Relaxed structures from a DFT study of these cases, among others:
- the reaction ZnI* + F* + HI(g) → ZnI2* + HF(g) at a top Zn atom (originally bonded to 5 F) on ZnF2(110)
- the reaction ZnI2* → Zn vacancy + ZnI2(g) at a top Zn atom (originally bonded to 5 F) on ZnF2(110)
- the reaction Zn* + 2 F* → Zn vacancy + ZnF2(g) at a top Zn atom (originally bonded to 5 F) on ZnF2(110)
- the reaction Zn* + 2 F* + 2 HI(g) → Zn vacancy + ZnI2(g) + 2 HF(g) at a top Zn atom (originally bonded to 5 F) on ZnF2(110)
- the vacancy left by removing a top Zn atom (originally bonded to 5 F) and 2 F on ZnF2(110)
- the etch reaction ZnF2(s) + 2 HI(g) → ZnI2(g) + 2 HF(g) of bulk ZnF2 (P42/mnm)
- the reaction ZnI* + F* + SiI4(g) → ZnI2* + SiFI3(g) at a top Zn atom (originally bonded to 5 F) on ZnF2(110)
- the reaction Zn* + 2 F* + 2 SiI4(g) → Zn vacancy + ZnI2(g) + 2 SiFI3(g) at a top Zn atom (originally bonded to 5 F) on ZnF2(110)

They can include metastable forms and reference structures, such as a clean host or a free molecule. Learned potentials proposed many of the starting structures, and made any amorphous part.

A slab (F94I2Zn48), relaxed in r2SCAN+rVV10 with the first 40 atoms held:
144
Lattice="13.2354 0 0 6.6177 12.4841 0 0 0 30" pbc="T T F"
F 0.038 0 6
F 6.654 0 6
F 6.655 3.121 6
F 13.273 3.121 6
F 6.655 6.242 6
F 13.272 6.242 6
F 6.656 9.364 6
F 13.272 9.363 6
F 4.474 1.561 6.997
F 11.092 1.561 6.997
F 4.474 4.682 6.997
F 11.091 4.682 6.997
F 4.474 7.803 6.997
F 11.091 7.803 6.997
F 11.091 10.924 6.997
F 17.709 10.924 6.997
Zn 6.56 1.561 7.133
Zn 13.178 1.561 7.133
Zn 6.56 4.682 7.133
Zn 13.178 4.682 7.133
Zn 6.56 7.803 7.133
Zn 13.178 7.803 7.133
Zn 6.56 10.924 7.133
Zn 13.178 10.924 7.133
F 2.024 1.561 7.246
F 8.642 1.561 7.245
F 8.642 4.682 7.246
F 15.259 4.682 7.246
F 8.642 7.803 7.246
F 15.259 7.803 7.245
F 8.642 10.924 7.246
F 15.259 10.924 7.246
Zn 3.267 0 7.312
Zn 9.885 0 7.311
Zn 3.267 3.121 7.311
Zn 9.884 3.121 7.311
Zn 9.884 6.242 7.312
Zn 16.502 6.242 7.311
Zn 9.884 9.363 7.312
Zn 16.502 9.363 7.311
F 13.074 3.119 8.543
F 13.095 6.242 8.544
F 13.073 9.366 8.543
F 6.446 0.005 8.557
F 6.437 3.12 8.554
F 6.441 6.242 8.558
F 6.437 9.364 8.555
F 19.681 12.479 8.557
F 10.049 0.016 9.257
F 3.432 3.122 9.262
F 10.028 3.169 9.292
F 3.427 6.242 9.262
F 10.05 6.242 9.275
F 10.028 9.316 9.292
F 16.667 9.362 9.261
F 10.049 12.468 9.258
F 1.331 1.553 10.378
F 7.933 1.566 10.423
F 7.931 4.673 10.416
F 14.575 4.679 10.409
F 7.931 7.811 10.416
F 14.575 7.805 10.409
F 7.932 10.918 10.423
F 14.566 10.932 10.379
Zn 6.619 0.002 10.549
Zn 3.319 1.561 10.534
Zn 6.633 3.131 10.547
Zn 13.245 3.111 10.518
Zn 3.325 4.681 10.544
Zn 13.251 6.242 10.526
Zn 16.561 7.803 10.544
Zn 6.632 9.353 10.547
Zn 13.245 9.374 10.519
Zn 16.554 10.924 10.534
Zn 6.619 12.482 10.549
Zn 9.923 1.591 10.552
Zn 6.659 6.242 10.551
Zn 9.923 10.894 10.551
F 5.307 1.58 10.71
F 11.916 1.562 10.687
F 5.305 4.692 10.716
Zn 9.939 4.733 10.683
F 11.955 4.685 10.688
F 5.305 7.791 10.715
Zn 9.939 7.752 10.683
F 11.955 7.799 10.688
F 11.916 10.923 10.688
F 18.543 10.904 10.711
F 3.183 0.02 11.806
F 16.434 6.242 11.845
F 16.418 12.464 11.807
F 3.197 3.133 11.853
F 9.777 3.092 11.906
F 9.686 6.242 11.9
F 9.776 9.392 11.905
F 16.433 9.352 11.852
F 6.814 0.008 12.545
F 13.51 3.051 12.506
F 13.603 6.242 12.549
F 13.51 9.433 12.506
F 6.813 12.476 12.545
F 6.824 3.194 12.575
F 6.772 6.242 12.59
F 6.823 9.29 12.576
F 11.296 4.709 13.398
F 11.294 7.777 13.399
F 11.264 1.441 13.744
F 11.263 11.044 13.746
Zn 3.322 0.057 13.752
F 4.597 1.579 13.801
Zn 3.345 3.136 13.799
Zn 10.161 3.059 13.836
Zn 13.272 4.636 13.802
Zn 16.455 6.243 13.783
Zn 13.272 7.85 13.803
Zn 16.578 9.349 13.798
Zn 10.157 9.427 13.835
F 17.831 10.905 13.802
Zn 16.557 12.428 13.752
F 4.518 4.727 13.885
F 4.518 7.76 13.885
F 8.757 1.47 14.028
Zn 13.306 1.533 13.979
Zn 6.703 1.561 13.958
Zn 6.579 4.686 13.957
Zn 6.579 7.801 13.96
Zn 6.702 10.925 13.957
F 8.757 11.014 14.026
Zn 13.305 10.953 13.98
F 2.14 1.622 14.195
F 15.298 4.683 14.193
F 15.298 7.801 14.193
F 15.375 10.864 14.196
Zn 10.723 6.242 14.64
F 13.016 3.153 15.023
F 12.719 6.243 14.995
F 13.019 9.332 15.024
F 6.596 0.018 15.125
F 6.428 3.128 15.08
F 6.609 6.242 15.094
F 6.428 9.359 15.082
F 19.832 12.468 15.124
I 9.344 4.305 15.867
I 9.34 8.18 15.867

A slab (F94I2Zn48), relaxed in r2SCAN+rVV10 with the first 40 atoms held:
144
Lattice="13.2354 0 0 6.6177 12.4841 0 0 0 30" pbc="T T F"
F 0.038 0 6
F 6.654 0 6
F 6.655 3.121 6
F 13.273 3.121 6
F 6.655 6.242 6
F 13.272 6.242 6
F 6.656 9.364 6
F 13.272 9.363 6
F 4.474 1.561 6.997
F 11.092 1.561 6.997
F 4.474 4.682 6.997
F 11.091 4.682 6.997
F 4.474 7.803 6.997
F 11.091 7.803 6.997
F 11.091 10.924 6.997
F 17.709 10.924 6.997
Zn 6.56 1.561 7.133
Zn 13.178 1.561 7.133
Zn 6.56 4.682 7.133
Zn 13.178 4.682 7.133
Zn 6.56 7.803 7.133
Zn 13.178 7.803 7.133
Zn 6.56 10.924 7.133
Zn 13.178 10.924 7.133
F 2.024 1.561 7.246
F 8.642 1.561 7.245
F 8.642 4.682 7.246
F 15.259 4.682 7.246
F 8.642 7.803 7.246
F 15.259 7.803 7.245
F 8.642 10.924 7.246
F 15.259 10.924 7.246
Zn 3.267 0 7.312
Zn 9.885 0 7.311
Zn 3.267 3.121 7.311
Zn 9.884 3.121 7.311
Zn 9.884 6.242 7.312
Zn 16.502 6.242 7.311
Zn 9.884 9.363 7.312
Zn 16.502 9.363 7.311
F 13.067 3.117 8.541
F 13.087 6.243 8.535
F 13.067 9.368 8.541
F 6.434 0.007 8.553
F 6.455 3.134 8.566
F 6.459 6.242 8.575
F 6.455 9.351 8.566
F 19.669 12.478 8.553
F 10.063 0.002 9.251
F 3.446 3.129 9.259
F 10.024 3.168 9.281
F 3.444 6.243 9.26
F 10.015 6.242 9.312
F 10.024 9.316 9.281
F 16.681 9.356 9.259
F 10.063 12.483 9.25
F 1.328 1.55 10.354
F 7.923 1.56 10.396
F 14.575 4.677 10.382
F 14.575 7.809 10.382
F 7.923 10.925 10.395
F 14.563 10.935 10.354
Zn 6.61 0 10.544
Zn 13.228 0.001 10.544
Zn 3.317 1.571 10.535
Zn 9.916 1.574 10.518
Zn 13.25 3.11 10.519
Zn 3.329 4.683 10.544
F 7.95 4.696 10.471
Zn 13.268 6.243 10.512
F 7.95 7.789 10.471
Zn 16.564 7.802 10.544
Zn 13.25 9.375 10.519
Zn 9.915 10.911 10.518
Zn 16.553 10.914 10.535
Zn 6.645 3.134 10.567
F 11.949 4.692 10.648
Zn 6.647 6.243 10.588
F 11.949 7.793 10.648
Zn 6.645 9.351 10.568
F 5.307 1.586 10.715
F 11.91 1.568 10.688
F 5.313 4.694 10.734
Zn 9.949 4.719 10.687
F 5.313 7.791 10.734
Zn 9.949 7.766 10.687
F 11.91 10.916 10.688
F 18.542 10.898 10.714
F 3.156 0.021 11.789
F 3.167 3.136 11.841
F 16.404 6.243 11.832
F 16.402 9.349 11.841
F 16.392 12.465 11.789
F 9.723 3.066 11.859
F 9.723 9.42 11.859
F 9.775 6.243 12.026
F 0.197 0.003 12.536
F 13.541 3.046 12.5
F 13.592 6.242 12.526
F 13.541 9.439 12.5
F 13.432 12.482 12.537
F 6.832 3.185 12.597
F 6.82 6.243 12.646
F 6.833 9.301 12.597
F 11.326 4.558 13.263
F 11.327 7.928 13.263
Zn 3.288 0.082 13.735
F 11.25 1.407 13.728
F 4.573 1.573 13.726
F 17.808 10.912 13.726
F 11.25 11.079 13.728
Zn 16.524 12.404 13.736
Zn 10.126 2.988 13.777
Zn 3.337 3.145 13.79
Zn 13.269 4.636 13.811
F 4.512 4.716 13.804
Zn 16.479 6.243 13.775
F 4.513 7.77 13.804
Zn 13.269 7.85 13.811
Zn 16.573 9.341 13.79
Zn 10.126 9.498 13.777
F 8.727 1.434 14.024
Zn 13.297 1.536 13.97
Zn 6.664 1.559 13.952
Zn 6.588 4.678 14.025
Zn 6.589 7.807 14.026
Zn 6.665 10.927 13.952
Zn 13.296 10.95 13.97
F 8.727 11.052 14.024
Zn 10.55 6.243 14.084
F 2.129 1.645 14.221
F 15.29 4.703 14.206
F 15.29 7.783 14.205
F 15.364 10.84 14.221
F 12.516 6.243 14.845
F 12.999 3.15 15.019
F 12.999 9.336 15.02
F 6.57 0.013 15.116
F 6.275 3.089 15.092
F 6.275 9.397 15.093
F 19.807 12.473 15.115
F 6.363 6.242 15.15
I 9.144 4.396 15.593
I 9.143 8.091 15.592

A slab (F94I2Zn48), relaxed in r2SCAN+rVV10 with the first 40 atoms held:
144
Lattice="13.2354 0 0 6.6177 12.4841 0 0 0 30" pbc="T T F"
F 0.038 0 6
F 6.654 0 6
F 6.655 3.121 6
F 13.273 3.121 6
F 6.655 6.242 6
F 13.272 6.242 6
F 6.656 9.364 6
F 13.272 9.363 6
F 4.474 1.561 6.997
F 11.092 1.561 6.997
F 4.474 4.682 6.997
F 11.091 4.682 6.997
F 4.474 7.803 6.997
F 11.091 7.803 6.997
F 11.091 10.924 6.997
F 17.709 10.924 6.997
Zn 6.56 1.561 7.133
Zn 13.178 1.561 7.133
Zn 6.56 4.682 7.133
Zn 13.178 4.682 7.133
Zn 6.56 7.803 7.133
Zn 13.178 7.803 7.133
Zn 6.56 10.924 7.133
Zn 13.178 10.924 7.133
F 2.024 1.561 7.246
F 8.642 1.561 7.245
F 8.642 4.682 7.246
F 15.259 4.682 7.246
F 8.642 7.803 7.246
F 15.259 7.803 7.245
F 8.642 10.924 7.246
F 15.259 10.924 7.246
Zn 3.267 0 7.312
Zn 9.885 0 7.311
Zn 3.267 3.121 7.311
Zn 9.884 3.121 7.311
Zn 9.884 6.242 7.312
Zn 16.502 6.242 7.311
Zn 9.884 9.363 7.312
Zn 16.502 9.363 7.311
F 13.067 3.117 8.541
F 13.087 6.242 8.535
F 13.067 9.368 8.541
F 6.433 0.007 8.553
F 6.455 3.134 8.566
F 6.459 6.242 8.576
F 6.455 9.351 8.566
F 19.669 12.478 8.553
F 3.445 -0.001 9.25
F 10.063 0.002 9.25
F 3.446 3.129 9.259
F 10.024 3.168 9.281
F 3.444 6.242 9.26
F 10.015 6.242 9.312
F 10.024 9.316 9.281
F 16.681 9.356 9.259
F 1.328 1.55 10.353
F 7.922 1.56 10.395
F 14.575 4.676 10.383
F 14.575 7.808 10.382
F 7.922 10.924 10.395
F 14.563 10.934 10.353
Zn 6.61 0 10.545
Zn 13.228 0 10.544
Zn 3.317 1.571 10.535
Zn 9.916 1.573 10.518
Zn 13.25 3.11 10.519
Zn 3.329 4.683 10.545
F 7.951 4.695 10.471
Zn 13.268 6.242 10.512
F 7.95 7.789 10.471
Zn 16.565 7.801 10.544
Zn 13.25 9.375 10.519
Zn 9.916 10.911 10.517
Zn 16.552 10.914 10.534
Zn 6.644 3.133 10.567
F 11.949 4.691 10.647
Zn 6.648 6.242 10.589
F 11.949 7.793 10.648
Zn 6.644 9.351 10.568
F 5.306 1.586 10.714
F 11.91 1.569 10.687
F 5.314 4.693 10.735
Zn 9.949 4.719 10.686
F 5.314 7.791 10.735
Zn 9.949 7.765 10.686
F 11.91 10.916 10.688
F 18.542 10.898 10.714
F 3.156 0.02 11.788
F 3.167 3.135 11.841
F 16.403 6.243 11.832
F 16.402 9.349 11.84
F 16.391 12.464 11.788
F 9.723 3.065 11.858
F 9.722 9.419 11.858
F 9.775 6.242 12.025
F 0.197 0.003 12.536
F 13.541 3.046 12.501
F 13.591 6.243 12.526
F 13.542 9.439 12.501
F 13.432 12.481 12.536
F 6.832 3.183 12.597
F 6.822 6.242 12.648
F 6.832 9.301 12.598
F 11.326 4.557 13.262
F 11.326 7.929 13.262
Zn 3.287 0.082 13.735
F 11.25 1.405 13.726
F 4.572 1.571 13.724
F 17.807 10.912 13.724
F 11.249 11.078 13.728
Zn 16.523 12.402 13.735
Zn 10.127 2.987 13.777
Zn 3.339 3.144 13.789
Zn 13.269 4.636 13.812
F 4.513 4.715 13.801
Zn 16.481 6.243 13.776
F 4.513 7.771 13.802
Zn 13.269 7.849 13.811
Zn 16.571 9.34 13.789
Zn 10.124 9.498 13.776
F 8.727 1.433 14.024
Zn 13.297 1.536 13.97
Zn 6.664 1.558 13.952
Zn 6.59 4.678 14.026
Zn 6.589 7.807 14.028
Zn 6.663 10.926 13.951
Zn 13.296 10.949 13.97
F 8.726 11.052 14.025
Zn 10.549 6.243 14.08
F 2.129 1.646 14.221
F 15.29 4.703 14.206
F 15.29 7.781 14.207
F 15.364 10.839 14.222
F 12.514 6.242 14.845
F 12.996 3.15 15.02
F 12.999 9.335 15.021
F 6.572 0.012 15.115
F 6.27 3.087 15.092
F 6.273 9.398 15.093
F 19.807 12.473 15.115
F 6.356 6.242 15.151
I 9.139 4.394 15.589
I 9.14 8.087 15.589

A slab (F94I2Zn48), relaxed in r2SCAN+rVV10 with the first 40 atoms held:
144
Lattice="13.2354 0 0 6.6177 12.4841 0 0 0 30" pbc="T T F"
F 0.038 0 6
F 6.654 0 6
F 6.655 3.121 6
F 13.273 3.121 6
F 6.655 6.242 6
F 13.272 6.242 6
F 6.656 9.364 6
F 13.272 9.363 6
F 4.474 1.561 6.997
F 11.092 1.561 6.997
F 4.474 4.682 6.997
F 11.091 4.682 6.997
F 4.474 7.803 6.997
F 11.091 7.803 6.997
F 11.091 10.924 6.997
F 17.709 10.924 6.997
Zn 6.56 1.561 7.133
Zn 13.178 1.561 7.133
Zn 6.56 4.682 7.133
Zn 13.178 4.682 7.133
Zn 6.56 7.803 7.133
Zn 13.178 7.803 7.133
Zn 6.56 10.924 7.133
Zn 13.178 10.924 7.133
F 2.024 1.561 7.246
F 8.642 1.561 7.245
F 8.642 4.682 7.246
F 15.259 4.682 7.246
F 8.642 7.803 7.246
F 15.259 7.803 7.245
F 8.642 10.924 7.246
F 15.259 10.924 7.246
Zn 3.267 0 7.312
Zn 9.885 0 7.311
Zn 3.267 3.121 7.311
Zn 9.884 3.121 7.311
Zn 9.884 6.242 7.312
Zn 16.502 6.242 7.311
Zn 9.884 9.363 7.312
Zn 16.502 9.363 7.311
F 19.686 12.48 8.547
F 6.434 3.134 8.555
F 13.054 3.119 8.552
F 6.465 6.247 8.563
F 13.083 6.242 8.564
F 6.47 9.358 8.554
F 13.068 9.362 8.553
F 13.049 12.482 8.551
F 3.44 3.118 9.255
F 10.058 3.168 9.259
F 3.434 6.259 9.263
F 10.025 6.257 9.296
F 10.035 9.333 9.282
F 16.654 9.356 9.276
F 10.044 12.47 9.258
F 16.687 12.463 9.254
F 7.917 1.573 10.34
F 1.325 1.561 10.362
F 7.944 4.69 10.425
F 14.545 4.668 10.395
F 14.563 7.8 10.439
F 7.94 10.916 10.426
F 14.565 10.929 10.378
Zn 0.004 0.006 10.526
Zn 6.631 0.001 10.546
Zn 3.312 1.554 10.537
Zn 9.913 1.573 10.485
Zn 13.229 3.114 10.542
Zn 3.312 4.673 10.524
F 7.961 7.804 10.464
Zn 6.647 9.354 10.543
Zn 13.26 9.371 10.54
Zn 9.935 10.91 10.546
Zn 6.621 3.128 10.55
Zn 9.935 4.719 10.618
Zn 6.642 6.241 10.558
Zn 13.268 6.24 10.576
Zn 16.562 7.809 10.6
Zn 16.558 10.915 10.593
F 5.302 1.56 10.704
F 11.908 1.559 10.69
F 5.303 4.696 10.711
F 11.932 4.705 10.723
F 5.326 7.803 10.691
Zn 9.958 7.791 10.651
F 11.95 7.794 10.695
F 11.926 10.918 10.708
F 18.56 10.905 10.677
F 3.2 0.006 11.821
F 9.681 0.05 11.781
F 3.171 3.108 11.827
F 9.731 3.092 11.797
F 16.298 6.19 11.798
F 9.777 9.402 11.888
F 16.436 9.366 11.885
F 9.814 6.248 11.97
F 0.257 0.043 12.51
F 13.487 3.079 12.533
F 13.529 9.425 12.536
F 6.85 0.008 12.551
F 6.816 3.121 12.556
F 6.884 6.226 12.578
F 6.865 9.311 12.611
F 13.509 6.232 12.66
F 4.582 7.615 13.385
F 11.348 7.89 13.417
F 17.887 11.126 13.366
F 11.28 4.519 13.52
Zn 9.914 0.017 13.727
Zn 9.909 3.099 13.742
Zn 16.512 6.194 13.744
Zn 3.301 0.028 13.77
F 4.599 1.556 13.849
F 11.192 1.557 13.795
Zn 3.341 3.104 13.775
F 4.561 4.643 13.752
Zn 16.935 9.38 13.843
Zn 10.147 9.453 13.822
F 11.257 11.045 13.848
Zn 13.293 4.561 13.947
Zn 6.505 7.757 13.943
Zn 13.389 7.887 13.923
Zn 6.623 10.907 13.856
Zn 13.263 1.48 13.957
Zn 6.661 1.58 13.986
Zn 6.701 4.684 13.964
Zn 10.31 6.206 13.956
Zn 13.42 10.971 13.959
F 8.738 1.558 14.138
F 8.702 10.98 14.052
F 2.133 1.572 14.164
F 8.837 4.686 14.187
F 15.345 4.652 14.194
F 15.478 7.836 14.216
F 15.553 10.851 14.233
F 5.587 9.367 14.859
F 6.679 0.018 15.119
F 13.175 3.005 15.107
F 6.566 3.149 15.115
F 6.251 6.21 15.094
F 13.132 9.433 15.069
F 19.741 12.374 15.082
I 8.837 7.931 15.432
I 12.599 6.226 15.933

A slab (F94I2Zn48), relaxed in r2SCAN+rVV10 with the first 40 atoms held:
144
Lattice="13.2354 0 0 6.6177 12.4841 0 0 0 30" pbc="T T F"
F 0.038 0 6
F 6.654 0 6
F 6.655 3.121 6
F 13.273 3.121 6
F 6.655 6.242 6
F 13.272 6.242 6
F 6.656 9.364 6
F 13.272 9.363 6
F 4.474 1.561 6.997
F 11.092 1.561 6.997
F 4.474 4.682 6.997
F 11.091 4.682 6.997
F 4.474 7.803 6.997
F 11.091 7.803 6.997
F 11.091 10.924 6.997
F 17.709 10.924 6.997
Zn 6.56 1.561 7.133
Zn 13.178 1.561 7.133
Zn 6.56 4.682 7.133
Zn 13.178 4.682 7.133
Zn 6.56 7.803 7.133
Zn 13.178 7.803 7.133
Zn 6.56 10.924 7.133
Zn 13.178 10.924 7.133
F 2.024 1.561 7.246
F 8.642 1.561 7.245
F 8.642 4.682 7.246
F 15.259 4.682 7.246
F 8.642 7.803 7.246
F 15.259 7.803 7.245
F 8.642 10.924 7.246
F 15.259 10.924 7.246
Zn 3.267 0 7.312
Zn 9.885 0 7.311
Zn 3.267 3.121 7.311
Zn 9.884 3.121 7.311
Zn 9.884 6.242 7.312
Zn 16.502 6.242 7.311
Zn 9.884 9.363 7.312
Zn 16.502 9.363 7.311
F 19.685 12.48 8.546
F 6.433 3.135 8.554
F 13.054 3.119 8.55
F 6.465 6.247 8.563
F 13.083 6.242 8.562
F 6.47 9.357 8.554
F 13.067 9.362 8.552
F 13.048 12.481 8.551
F 3.438 3.118 9.256
F 10.056 3.17 9.259
F 3.433 6.259 9.263
F 10.023 6.256 9.298
F 10.034 9.331 9.282
F 16.652 9.355 9.277
F 10.044 12.47 9.257
F 16.687 12.462 9.253
F 7.914 1.572 10.337
F 1.325 1.559 10.359
F 7.944 4.691 10.427
F 14.545 4.669 10.395
F 14.562 7.8 10.441
F 7.938 10.916 10.425
F 14.564 10.928 10.377
Zn 0.002 0.006 10.525
Zn 6.629 0.001 10.546
Zn 3.312 1.554 10.538
Zn 9.911 1.573 10.481
Zn 13.229 3.112 10.538
Zn 3.312 4.672 10.524
F 7.96 7.803 10.467
Zn 6.646 9.353 10.543
Zn 13.258 9.372 10.538
Zn 9.933 10.91 10.542
Zn 6.621 3.129 10.55
Zn 9.935 4.72 10.625
Zn 6.642 6.24 10.559
Zn 13.267 6.24 10.572
Zn 16.562 7.809 10.6
Zn 16.557 10.914 10.594
F 5.301 1.561 10.705
F 11.906 1.559 10.688
F 5.302 4.695 10.712
F 11.934 4.704 10.718
F 5.324 7.802 10.692
Zn 9.957 7.789 10.654
F 11.95 7.794 10.693
F 11.924 10.918 10.707
F 18.559 10.903 10.676
F 3.201 0.006 11.82
F 9.677 0.05 11.779
F 3.17 3.108 11.828
F 9.723 3.089 11.795
F 16.296 6.188 11.799
F 9.771 9.404 11.884
F 16.433 9.365 11.886
F 9.821 6.249 11.978
F 0.256 0.042 12.507
F 13.494 3.071 12.528
F 13.527 9.431 12.534
F 6.848 0.008 12.552
F 6.815 3.123 12.556
F 6.885 6.224 12.58
F 6.86 9.311 12.612
F 13.508 6.234 12.661
F 4.578 7.613 13.387
F 11.346 7.903 13.411
F 17.885 11.128 13.362
F 11.288 4.51 13.486
Zn 9.909 0.016 13.725
Zn 9.915 3.099 13.74
Zn 16.51 6.191 13.744
Zn 3.301 0.028 13.769
F 11.191 1.553 13.79
Zn 3.342 3.103 13.777
F 4.558 4.642 13.755
Zn 16.932 9.379 13.843
Zn 10.136 9.455 13.819
F 4.598 1.554 13.851
Zn 13.292 4.555 13.935
Zn 6.501 7.756 13.945
Zn 13.386 7.89 13.914
Zn 6.618 10.907 13.853
F 11.255 11.042 13.852
Zn 13.262 1.477 13.955
Zn 6.663 1.58 13.985
Zn 6.709 4.686 13.964
Zn 10.333 6.203 13.97
F 8.699 10.983 14.047
Zn 13.415 10.97 13.962
F 8.739 1.559 14.138
F 2.131 1.573 14.164
F 8.852 4.688 14.197
F 15.34 4.651 14.197
F 15.471 7.828 14.218
F 15.551 10.849 14.233
F 5.575 9.368 14.858
F 6.676 0.017 15.119
F 13.163 3.005 15.102
F 6.569 3.151 15.113
F 6.247 6.208 15.095
F 13.141 9.426 15.071
F 19.741 12.372 15.081
I 8.828 7.937 15.431
I 12.54 6.215 15.915
